Relaxed crystal structures

Co16Pt13 (I-43m), relaxed in r2SCAN:
{"group": "I-43m", "cell": {"a": 9.14}, "sites": [["Co", "24g", 0.0882, 0.0882, 0.2738], ["Pt", "2a", 0, 0, 0], ["Co", "8c", 0.3337, 0.3337, 0.3337], ["Pt", "24g", 0.1448, 0.1448, 0.5502]]}

Co5Pt4 (Fm-3m), relaxed in r2SCAN:
{"group": "Fm-3m", "cell": {"a": 11.239}, "sites": [["Co", "4a", 0, 0, 0], ["Pt", "48h", 0, 0.1688, 0.1688], ["Co", "24e", 0.3457, 0, 0], ["Co", "32f", 0.3307, 0.3307, 0.3307]]}
